Relaxed structures from a DFT study of the Σ9 (114)[1-10] symmetric tilt grain boundary in fluorite CoSi2

They can include metastable forms and reference structures, such as a clean host or a free molecule. Learned potentials proposed many of the starting structures, and made any amorphous part.

One form of the boundary (42 Co and 84 Si atoms), relaxed in r2SCAN:
126
Lattice="3.7587 0 0 0 15.9466 0 0 0 26.9017" pbc="T T T"
Co 0.042 9.891 0.024
Si 0.03 7.653 0.623
Si 0.068 15.631 0.611
Co 1.92 3.611 0.655
Si 1.931 1.401 1.235
Si 1.921 9.393 1.245
Co 0.073 13.382 1.207
Co 1.908 7.157 1.812
Si 0.039 3.224 1.93
Si 0.061 11.172 1.906
Si 1.908 4.964 2.513
Si 1.954 12.915 2.451
Co 0.046 1.026 2.581
Si 0.03 6.701 3.014
Si 0.115 14.713 3.042
Co 1.94 10.678 3.142
Si 1.916 8.465 3.691
Si 1.922 0.636 3.796
Co 0.023 4.558 3.9
Co 2.005 14.324 4.308
Si 0.057 10.186 4.425
Si 0.026 2.257 4.54
Si 1.902 4.018 4.927
Co 0.031 7.866 4.908
Si 1.972 12.053 4.893
Si 0.113 13.83 5.562
Co 1.899 1.879 6.046
Si 0.016 5.533 6.093
Si 1.906 7.683 6.114
Si 1.901 15.593 6.051
Co 0.092 11.686 6.189
Si 1.87 3.923 7.244
Co 0.022 7.66 7.33
Si 1.952 11.712 7.375
Si 3.739 2.158 7.576
Co 1.51 14.029 7.644
Si 0.038 9.979 7.837
Si 1.781 0.391 8.302
Co 3.75 4.453 8.272
Si 1.899 8.24 8.578
Si 3.531 14.498 8.992
Co 1.912 10.438 9.152
Si 3.75 6.536 9.252
Co 3.663 0.816 9.473
Si 1.863 4.799 9.665
Si 1.794 12.73 9.661
Si 3.708 3.024 10.183
Si 0.011 10.949 10.355
Co 1.871 6.958 10.458
Si 1.797 1.217 10.85
Co 3.679 13.206 10.874
Si 1.867 9.175 11.038
Co 1.826 3.415 11.468
Si 3.686 15.443 11.46
Si 3.748 7.434 11.651
Co 3.745 9.667 12.239
Si 1.809 13.629 12.176
Si 1.838 5.586 12.254
Si 3.706 3.857 12.755
Si 3.716 11.904 12.818
Co 1.809 15.852 12.761
Si 1.81 2.118 13.388
Si 1.861 10.144 13.444
Co 3.717 6.056 13.474
Si 3.691 0.316 14.062
Si 3.729 8.294 14.074
Co 1.838 12.336 14.106
Co 3.685 2.564 14.658
Si 1.837 6.553 14.696
Si 1.828 14.546 14.685
Co 1.851 8.79 15.263
Si 3.698 4.774 15.357
Si 3.719 12.722 15.381
Si 1.805 3.032 15.902
Si 1.851 10.983 15.964
Co 3.713 14.92 16.032
Si 3.644 1.233 16.492
Si 3.729 9.245 16.465
Co 1.819 5.268 16.593
Si 1.843 7.482 17.142
Si 1.837 15.311 17.247
Co 3.736 11.389 17.351
Co 1.754 1.623 17.759
Si 3.701 5.761 17.876
Si 3.733 13.69 17.991
Si 1.787 3.894 18.344
Co 3.728 8.081 18.359
Si 1.857 11.929 18.378
Si 3.645 2.117 19.013
Si 1.857 0.354 19.502
Si 3.743 10.414 19.544
Co 1.859 14.068 19.497
Co 3.666 4.26 19.64
Si 1.853 8.263 19.565
Si 1.889 12.023 20.694
Si 1.807 4.235 20.826
Co 3.737 8.287 20.781
Si 0.02 13.788 21.027
Co 2.249 1.918 21.094
Si 3.721 5.968 21.288
Co 0.009 11.494 21.723
Si 1.978 15.555 21.753
Si 1.86 7.706 22.029
Si 0.228 1.449 22.443
Co 1.846 5.509 22.603
Si 0.009 9.41 22.703
Co 0.096 15.131 22.923
Si 1.965 3.216 23.112
Si 1.896 11.147 23.116
Si 0.051 12.923 23.634
Si 3.747 4.998 23.805
Co 1.888 8.989 23.908
Co 0.079 2.74 24.325
Si 1.961 14.73 24.301
Si 1.892 6.772 24.488
Si 0.072 0.504 24.911
Co 1.932 12.532 24.919
Si 0.011 8.512 25.102
Si 1.949 2.317 25.627
Co 0.014 6.28 25.69
Si 1.921 10.361 25.705
Co 1.95 0.095 26.212
Si 0.053 12.09 26.206
Si 0.043 4.042 26.269
Si 1.949 13.829 26.838
Si 1.898 5.803 26.895

One form of the boundary (42 Co and 84 Si atoms), relaxed in r2SCAN:
126
Lattice="3.7587 0 0 0 15.9466 0 0 0 26.9017" pbc="T T T"
Co 3.717 9.891 0.022
Si 3.729 7.653 0.622
Si 3.691 15.631 0.609
Co 1.839 3.611 0.653
Si 1.828 1.4 1.233
Si 1.837 9.393 1.243
Co 3.686 13.382 1.206
Co 1.851 7.157 1.81
Si 3.719 3.224 1.928
Si 3.698 11.172 1.905
Si 1.805 12.915 2.45
Si 1.851 4.963 2.512
Co 3.713 1.026 2.58
Si 3.729 6.701 3.012
Si 3.644 14.713 3.04
Co 1.819 10.678 3.141
Si 1.843 8.464 3.689
Si 1.837 0.635 3.794
Co 3.736 4.557 3.899
Co 1.754 14.323 4.307
Si 3.701 10.185 4.424
Si 3.733 2.256 4.539
Si 1.857 4.018 4.926
Co 3.728 7.865 4.906
Si 1.787 12.052 4.892
Si 3.646 13.83 5.561
Co 1.859 1.879 6.045
Si 1.858 15.593 6.049
Si 3.743 5.533 6.091
Si 1.853 7.683 6.113
Co 3.667 11.686 6.187
Si 1.889 3.924 7.242
Co 3.737 7.66 7.328
Si 1.807 11.713 7.373
Si 0.02 2.159 7.575
Co 2.248 14.029 7.643
Si 3.721 9.979 7.836
Si 1.978 0.392 8.3
Co 0.009 4.453 8.27
Si 1.86 8.241 8.576
Si 0.228 14.498 8.991
Co 1.846 10.438 9.151
Si 0.009 6.537 9.251
Co 0.096 0.816 9.471
Si 1.896 4.8 9.663
Si 1.965 12.731 9.66
Si 0.051 3.024 10.182
Si 3.747 10.949 10.353
Co 1.888 6.958 10.456
Si 1.961 1.217 10.848
Co 0.079 13.207 10.873
Si 1.892 9.175 11.036
Co 1.932 3.415 11.466
Si 0.072 15.443 11.459
Si 0.011 7.435 11.649
Co 0.014 9.667 12.238
Si 1.949 13.63 12.174
Si 1.921 5.586 12.252
Si 0.053 3.857 12.753
Si 0.043 11.905 12.817
Co 1.95 15.852 12.76
Si 1.948 2.118 13.386
Si 1.898 10.144 13.443
Co 0.042 6.056 13.473
Si 0.067 0.316 14.06
Si 0.03 8.294 14.073
Co 1.92 12.336 14.104
Co 0.073 2.565 14.656
Si 1.921 6.554 14.694
Si 1.931 14.546 14.684
Co 1.908 8.79 15.261
Si 0.061 4.775 15.356
Si 0.039 12.723 15.379
Si 1.953 3.032 15.901
Si 1.907 10.983 15.962
Co 0.046 14.92 16.03
Si 0.115 1.234 16.491
Si 0.03 9.246 16.463
Co 1.94 5.269 16.592
Si 1.915 7.482 17.14
Si 1.921 15.311 17.245
Co 0.023 11.389 17.349
Co 2.005 1.623 17.758
Si 0.057 5.761 17.875
Si 0.026 13.69 17.989
Si 1.972 3.894 18.342
Co 0.031 8.082 18.357
Si 1.902 11.929 18.377
Si 0.113 2.117 19.011
Si 1.901 0.354 19.5
Si 0.016 10.414 19.542
Co 1.899 14.068 19.496
Co 0.092 4.261 19.638
Si 1.905 8.264 19.564
Si 1.87 12.023 20.693
Si 1.952 4.234 20.824
Co 0.022 8.287 20.779
Si 3.739 13.788 21.026
Co 1.51 1.917 21.093
Si 0.037 5.967 21.286
Co 3.75 11.494 21.721
Si 1.781 15.555 21.751
Si 1.899 7.706 22.027
Si 3.531 1.448 22.441
Co 1.912 5.509 22.602
Si 3.75 9.41 22.702
Co 3.663 15.13 22.922
Si 1.794 3.216 23.11
Si 1.863 11.147 23.114
Si 3.708 12.922 23.633
Si 0.011 4.997 23.804
Co 1.871 8.989 23.907
Co 3.679 2.74 24.324
Si 1.798 14.73 24.299
Si 1.867 6.772 24.487
Si 3.686 0.504 24.91
Co 1.826 12.531 24.917
Si 3.748 8.512 25.1
Si 1.81 2.317 25.625
Co 3.745 6.28 25.689
Si 1.838 10.36 25.703
Co 1.809 0.095 26.21
Si 3.706 12.089 26.204
Si 3.716 4.042 26.268
Si 1.81 13.829 26.837
Si 1.861 5.802 26.894

One form of the boundary (42 Co and 84 Si atoms), relaxed in r2SCAN:
126
Lattice="3.7587 0 0 0 15.9466 0 0 0 26.8379" pbc="T T T"
Si 3.614 2.242 0.07
Si 3.538 10.172 0.065
Si 1.714 3.987 0.612
Co 3.552 7.953 0.662
Si 1.717 11.923 0.704
Si 3.524 5.735 1.245
Si 3.603 13.652 1.208
Co 1.737 1.79 1.322
Si 1.783 15.485 1.816
Si 1.671 7.534 1.953
Co 3.604 11.471 1.981
Si 3.616 1.325 2.543
Co 1.621 5.279 2.517
Si 3.567 9.261 2.577
Co 3.671 15.026 3.013
Si 1.702 3.058 3.203
Si 1.732 11.064 3.252
Si 3.49 4.828 3.719
Si 3.686 12.839 3.786
Co 1.681 8.86 3.935
Si 1.791 14.543 4.18
Si 1.445 6.602 4.382
Co 3.59 2.595 4.551
Si 3.692 0.297 4.925
Si 3.565 8.435 5.145
Co 1.842 12.471 5.186
Si 1.756 1.892 5.705
Co 3.244 6.155 5.658
Si 1.842 10.158 5.848
Si 0.449 4.127 6.039
Co 1.852 15.565 6.132
Si 3.725 11.899 6.203
Co 2.309 3.654 7.096
Si 0.227 7.479 7.335
Co 0.076 9.777 7.351
Si 1.906 13.463 7.391
Si 0.018 15.553 7.361
Si 2.243 5.791 7.878
Si 0.375 4.023 8.514
Si 0.082 11.906 8.514
Co 1.94 15.737 8.555
Si 2.114 2.14 8.928
Si 1.973 10.149 8.858
Co 0.365 6.271 9.154
Co 1.963 12.45 9.539
Si 0.142 8.533 9.586
Si 0.099 0.398 9.77
Co 0.234 2.629 10.241
Si 2.218 6.653 10.398
Si 1.993 14.591 10.456
Co 2.032 8.923 10.817
Si 0.105 12.866 10.921
Si 0.244 4.853 10.982
Si 2.106 3.106 11.499
Si 2.028 11.115 11.494
Co 0.111 15.044 11.658
Si 0.163 1.344 12.172
Co 2.116 5.312 12.226
Si 0.165 9.305 12.162
Si 2.082 7.575 12.792
Co 0.155 11.52 12.762
Si 1.998 15.519 12.858
Co 2.038 1.83 13.395
Si 0.221 5.774 13.484
Si 0.145 13.705 13.489
Si 2.045 11.96 14.031
Si 2.042 4.023 14.122
Co 0.207 7.993 14.081
Si 0.155 2.295 14.627
Si 0.234 10.211 14.664
Co 2.022 14.157 14.741
Si 1.975 0.461 15.235
Co 0.154 4.475 15.4
Si 2.088 8.412 15.372
Co 2.138 10.667 15.936
Si 0.192 6.685 15.996
Si 0.143 14.621 15.962
Co 0.087 0.92 16.432
Si 2.057 12.888 16.622
Si 2.027 4.883 16.671
Si 0.268 11.118 17.137
Si 0.073 3.108 17.205
Co 2.078 7.087 17.354
Si 1.968 1.403 17.599
Si 2.314 9.345 17.801
Co 0.169 13.351 17.97
Si 0.066 15.65 18.344
Co 1.916 3.476 18.605
Si 0.193 7.512 18.564
Co 0.515 9.791 19.077
Si 2.003 14.054 19.124
Si 1.916 5.789 19.267
Si 3.31 11.82 19.458
Co 1.907 0.382 19.551
Si 0.034 4.048 19.622
Co 1.449 12.293 20.515
Si 3.74 0.394 20.78
Si 1.853 2.484 20.81
Co 3.683 6.17 20.77
Si 3.532 8.468 20.754
Si 1.516 10.156 21.297
Si 3.677 4.041 21.933
Si 3.384 11.923 21.933
Co 1.819 0.209 21.974
Si 1.785 5.797 22.277
Si 1.645 13.807 22.347
Co 3.394 9.675 22.573
Co 1.796 3.496 22.958
Si 3.617 7.414 23.005
Si 3.66 15.549 23.188
Co 3.525 13.317 23.66
Si 1.541 9.293 23.817
Si 1.766 1.355 23.875
Co 1.726 7.023 24.236
Si 3.654 3.081 24.34
Si 3.514 11.093 24.401
Si 1.731 4.832 24.913
Si 1.653 12.84 24.918
Co 3.648 0.903 25.077
Si 3.594 6.641 25.581
Co 1.643 10.635 25.645
Si 3.596 14.603 25.591
Co 3.603 4.427 26.181
Si 1.676 8.371 26.211
Si 1.76 0.428 26.277
Co 1.721 14.117 26.814

One form of the boundary (42 Co and 84 Si atoms), relaxed in r2SCAN:
126
Lattice="3.7587 0 0 0 15.9466 0 0 0 26.9999" pbc="T T T"
Co 0 6.071 0.006
Si 1.879 2.162 0.084
Si 0 11.916 0.566
Si 0 3.875 0.725
Co 1.879 15.891 0.661
Si 1.879 5.612 1.238
Co 0 9.681 1.206
Si 1.879 13.668 1.168
Si 0 7.456 1.814
Co 1.879 3.433 2.024
Si 0 15.493 1.953
Si 1.879 9.219 2.438
Co 0 13.25 2.494
Si 1.879 1.236 2.61
Co 1.879 7.018 3.026
Si 0 10.934 3.027
Si 0 3.038 3.305
Si 1.879 12.733 3.595
Si 1.879 4.841 3.809
Co 0 0.803 4.038
Si 0 6.573 4.217
Co 1.879 10.547 4.361
Si 0 14.566 4.388
Si 1.879 8.301 4.902
Co 0 12.377 4.866
Co 0 4.492 5.207
Si 1.879 0.518 5.278
Si 0 9.966 5.724
Si 0 2.213 5.922
Co 0 7.683 6.143
Si 1.879 3.967 6.24
Si 1.879 11.815 6.175
Co 0 11.685 7.328
Co 1.879 1.907 7.438
Si 0 5.555 7.393
Si 1.879 7.675 7.372
Si 1.879 15.476 7.359
Si 0 13.876 7.954
Si 1.879 4.018 8.554
Co 0 7.83 8.583
Si 1.879 12.024 8.634
Si 0 2.249 8.923
Si 0 10.187 9.089
Co 1.879 14.276 9.201
Si 1.879 0.619 9.614
Co 0 4.57 9.57
Si 1.879 8.462 9.798
Co 1.879 10.659 10.387
Si 0 14.673 10.448
Si 0 6.696 10.49
Co 0 1.007 10.874
Si 1.879 4.962 10.959
Si 1.879 12.9 11.067
Si 0 3.207 11.515
Si 0 11.15 11.613
Co 1.879 7.153 11.681
Si 1.879 1.37 12.21
Si 1.879 9.378 12.28
Co 0 13.358 12.316
Co 1.879 3.594 12.794
Si 0 7.645 12.879
Si 0 15.613 12.853
Si 1.879 5.79 13.487
Co 0 9.876 13.506
Si 1.879 13.785 13.584
Si 0 4.03 14.066
Co 1.879 0.056 14.161
Si 0 12.071 14.225
Si 1.879 2.278 14.668
Co 0 6.266 14.706
Si 1.879 10.334 14.737
Si 0 8.491 15.314
Si 0 0.454 15.453
Co 1.879 12.514 15.524
Si 1.879 6.728 15.938
Co 0 2.696 15.994
Si 1.879 14.711 16.11
Si 0 5.013 16.527
Co 1.879 8.929 16.526
Si 0 12.909 16.805
Si 1.879 3.214 17.095
Si 1.879 11.105 17.309
Co 0 15.144 17.538
Si 0 9.374 17.717
Si 0 1.381 17.888
Co 1.879 5.4 17.861
Co 0 3.569 18.366
Si 1.879 7.646 18.402
Co 0 11.454 18.707
Si 1.879 15.429 18.778
Si 0 5.981 19.224
Si 0 13.733 19.422
Co 0 8.264 19.643
Si 1.879 4.132 19.674
Si 1.879 11.98 19.74
Co 0 4.262 20.828
Si 1.879 0.47 20.859
Si 1.879 8.271 20.872
Si 0 10.392 20.893
Co 1.879 14.04 20.937
Si 0 2.07 21.454
Si 1.879 3.923 22.134
Co 0 8.116 22.083
Si 1.879 11.929 22.054
Si 0 13.698 22.423
Si 0 5.759 22.589
Co 1.879 1.671 22.701
Co 0 11.377 23.07
Si 1.879 15.327 23.114
Si 1.879 7.485 23.298
Si 0 1.274 23.948
Co 1.879 5.287 23.887
Si 0 9.25 23.99
Co 0 14.94 24.374
Si 1.879 10.985 24.459
Si 1.879 3.046 24.567
Si 0 12.74 25.015
Si 0 4.796 25.113
Co 1.879 8.794 25.181
Si 1.879 14.577 25.71
Co 0 2.589 25.816
Si 1.879 6.568 25.78
Co 1.879 12.352 26.294
Si 0 0.334 26.353
Si 0 8.302 26.378
Si 1.879 10.156 26.987

The cleaved cell (42 Co and 84 Si atoms, net moment 1.7 μB), relaxed in r2SCAN:
126
Lattice="3.7587 0 0 0 15.9466 0 0 0 39.9017" pbc="T T F"
Si 1.825 7.28 6.83
Si 3.704 5.772 7.23
Co 3.704 12.983 7.173
Si 3.703 15.29 7.283
Co 1.822 1.019 7.473
Si 1.822 3.333 7.895
Co 3.704 8.003 7.851
Si 1.825 12.007 7.949
Co 1.824 14.324 8.323
Si 3.706 10.259 8.368
Si 3.701 1.85 8.549
Co 3.702 4.183 8.872
Si 1.825 8.391 9.123
Si 1.821 0.303 9.508
Si 3.704 6.501 9.647
Co 1.827 10.612 9.689
Si 3.703 14.542 9.815
Si 1.822 4.736 10.232
Si 1.825 12.832 10.343
Co 3.7 0.781 10.607
Co 1.825 6.946 10.898
Si 3.699 3.035 10.973
Si 3.706 10.988 10.957
Si 1.829 9.207 11.545
Co 3.705 13.199 11.613
Si 1.821 1.252 11.813
Co 1.818 3.501 12.198
Si 3.704 7.43 12.177
Si 3.701 15.375 12.432
Si 1.825 5.699 12.834
Co 3.71 9.658 12.797
Si 1.826 13.624 12.937
Si 3.697 3.912 13.496
Si 3.711 11.874 13.514
Co 1.821 15.838 13.654
Si 1.831 10.123 14.041
Co 3.704 6.127 14.085
Si 1.811 2.169 14.158
Si 3.713 8.339 14.668
Co 1.834 12.303 14.823
Si 3.7 0.323 14.899
Si 1.825 6.585 15.329
Co 3.687 2.6 15.403
Si 1.831 14.495 15.498
Co 1.836 8.812 15.894
Si 3.693 4.839 15.998
Si 3.714 12.702 16.112
Si 1.806 3.062 16.643
Si 1.842 10.972 16.674
Co 3.712 14.9 16.817
Si 3.715 9.24 17.112
Si 3.652 1.252 17.247
Co 1.814 5.317 17.25
Si 1.835 7.53 17.803
Si 1.835 15.311 18.012
Co 3.727 11.36 18.08
Co 1.762 1.644 18.515
Si 3.697 5.803 18.553
Si 3.729 13.667 18.752
Si 1.788 3.954 19.03
Co 3.72 8.134 19.042
Si 1.849 11.909 19.101
Si 3.655 2.156 19.753
Si 1.862 0.339 20.228
Co 1.855 14.05 20.241
Co 3.666 4.311 20.325
Si 1.846 8.245 20.263
Si 3.736 10.392 20.265
Si 1.878 11.987 21.417
Si 1.805 4.247 21.522
Co 3.731 8.283 21.494
Co 2.228 1.909 21.782
Si 0.01 13.748 21.75
Si 3.714 5.965 22.013
Co 3.757 11.448 22.439
Si 1.968 15.521 22.46
Si 1.853 7.698 22.75
Si 0.208 1.421 23.126
Co 1.838 5.501 23.329
Si 3.756 9.373 23.437
Co 0.085 15.098 23.634
Si 1.952 3.203 23.794
Si 1.884 11.114 23.836
Si 0.035 12.884 24.348
Si 3.738 5.003 24.536
Co 1.877 8.966 24.645
Co 0.068 2.729 24.997
Si 1.949 14.688 24.991
Si 1.88 6.752 25.224
Si 0.059 0.492 25.587
Co 1.915 12.497 25.631
Si 0 8.5 25.861
Si 1.94 2.299 26.297
Co 0.003 6.28 26.446
Si 1.901 10.328 26.447
Co 1.935 0.072 26.877
Si 0.038 4.029 26.939
Si 0.034 12.065 26.934
Si 1.919 13.804 27.537
Si 1.887 5.818 27.653
Co 0.022 9.862 27.699
Si 0.052 15.566 28.138
Co 1.918 3.596 28.223
Si 0.017 7.619 28.311
Si 1.93 1.369 28.789
Co 0.04 13.365 28.833
Si 1.901 9.368 28.924
Si 0.037 3.183 29.457
Co 1.897 7.144 29.527
Si 0.026 11.18 29.533
Co 0.052 0.937 30.043
Si 1.904 4.941 30.111
Si 1.919 12.964 30.088
Co 1.904 10.738 30.747
Si 0.045 14.695 30.677
Si 0.021 6.681 30.812
Si 1.928 0.507 31.366
Co 0.024 4.455 31.414
Si 1.901 8.495 31.403
Si 0.036 2.256 31.841
Co 1.925 14.275 32.006
Si 0.026 10.343 32.052
Si 1.904 3.95 32.454
Si 1.918 12.076 32.526
Co 0.021 8.143 32.591
Si 0.045 13.857 33.072

The cleaved cell (42 Co and 84 Si atoms, net moment 1.9 μB), relaxed in r2SCAN:
126
Lattice="3.7587 0 0 0 15.9466 0 0 0 39.9017" pbc="T T F"
Co 3.713 7.983 7.027
Si 1.837 11.903 7.05
Si 1.831 3.901 7.073
Si 3.716 10.203 7.528
Co 1.835 14.12 7.579
Si 3.711 2.09 7.712
Co 3.71 4.301 8.126
Si 1.832 0.378 8.167
Si 1.834 8.329 8.208
Si 3.714 6.522 8.786
Si 3.715 14.506 8.804
Co 1.837 10.564 8.857
Si 1.831 4.781 9.446
Si 1.836 12.803 9.431
Co 3.711 0.788 9.519
Si 3.708 3.029 10.081
Co 1.835 6.966 10.08
Si 3.716 10.969 10.08
Si 1.831 1.2 10.742
Si 1.84 9.195 10.677
Co 3.716 13.185 10.702
Co 1.828 3.433 11.314
Si 3.714 7.429 11.307
Si 3.711 15.381 11.366
Co 3.72 9.651 11.926
Si 1.833 5.641 11.955
Si 1.838 13.614 12.002
Si 3.707 3.874 12.591
Si 3.722 11.874 12.607
Co 1.831 15.827 12.635
Si 1.819 2.113 13.218
Co 3.713 6.091 13.181
Si 1.841 10.116 13.162
Si 3.724 8.306 13.781
Si 3.709 0.305 13.91
Co 1.845 12.295 13.899
Si 1.833 6.554 14.428
Co 3.695 2.561 14.48
Si 1.839 14.496 14.518
Co 1.846 8.784 14.995
Si 3.703 4.798 15.085
Si 3.725 12.69 15.174
Si 1.815 3.028 15.707
Si 1.852 10.954 15.743
Co 3.721 14.891 15.845
Si 3.725 9.219 16.205
Si 3.655 1.215 16.307
Co 1.824 5.275 16.334
Si 1.846 7.487 16.887
Co 3.737 11.35 17.132
Si 1.844 15.292 17.057
Co 1.764 1.616 17.568
Si 3.707 5.762 17.636
Si 3.738 13.654 17.788
Si 1.798 3.912 18.112
Co 3.731 8.082 18.115
Si 1.859 11.892 18.159
Si 3.656 2.125 18.812
Si 1.867 0.327 19.291
Si 1.857 8.232 19.337
Si 3.746 10.38 19.32
Co 1.865 14.036 19.28
Co 3.677 4.275 19.408
Si 1.89 11.986 20.475
Si 1.818 4.232 20.602
Co 3.742 8.271 20.556
Si 0.022 13.749 20.804
Co 2.233 1.896 20.868
Si 3.727 5.955 21.082
Co 0.01 11.447 21.497
Si 1.977 15.518 21.527
Si 1.865 7.691 21.815
Si 0.22 1.42 22.208
Co 1.852 5.495 22.399
Si 0.01 9.368 22.494
Co 0.094 15.091 22.692
Si 1.965 3.199 22.877
Si 1.896 11.108 22.896
Si 0.046 12.88 23.402
Si 3.752 4.992 23.609
Co 1.89 8.959 23.71
Co 0.08 2.719 24.089
Si 1.959 14.685 24.057
Si 1.896 6.747 24.298
Si 0.069 0.474 24.654
Co 1.926 12.49 24.692
Si 0.014 8.503 24.925
Si 1.953 2.288 25.371
Co 0.018 6.28 25.511
Si 1.914 10.32 25.511
Co 1.945 0.064 25.938
Si 0.055 4.037 26.019
Si 0.045 12.057 25.99
Si 1.931 13.803 26.595
Si 1.903 5.842 26.749
Co 0.035 9.869 26.755
Si 0.063 15.59 27.228
Co 1.934 3.599 27.283
Si 0.034 7.631 27.366
Si 1.938 1.372 27.852
Co 0.051 13.366 27.873
Si 1.915 9.394 27.969
Si 0.053 3.166 28.545
Co 1.914 7.184 28.632
Si 0.043 11.188 28.607
Co 0.058 0.954 29.144
Si 1.929 12.927 29.147
Si 1.928 4.933 29.176
Si 0.053 14.68 29.74
Co 1.922 10.717 29.839
Si 0.037 6.777 29.861
Si 1.935 0.579 30.414
Co 0.05 4.526 30.391
Si 1.918 8.53 30.493
Si 0.054 2.276 31.05
Co 1.933 14.288 30.973
Si 0.043 10.259 31.132
Si 1.929 4.108 31.747
Si 1.927 12.088 31.693
Co 0.038 8.042 31.814
Si 0.046 5.817 32.213
Co 1.933 1.893 32.271
Si 0.053 13.94 32.314
Si 1.93 15.625 32.791
Si 1.918 7.624 32.86
Co 0.048 11.733 32.874
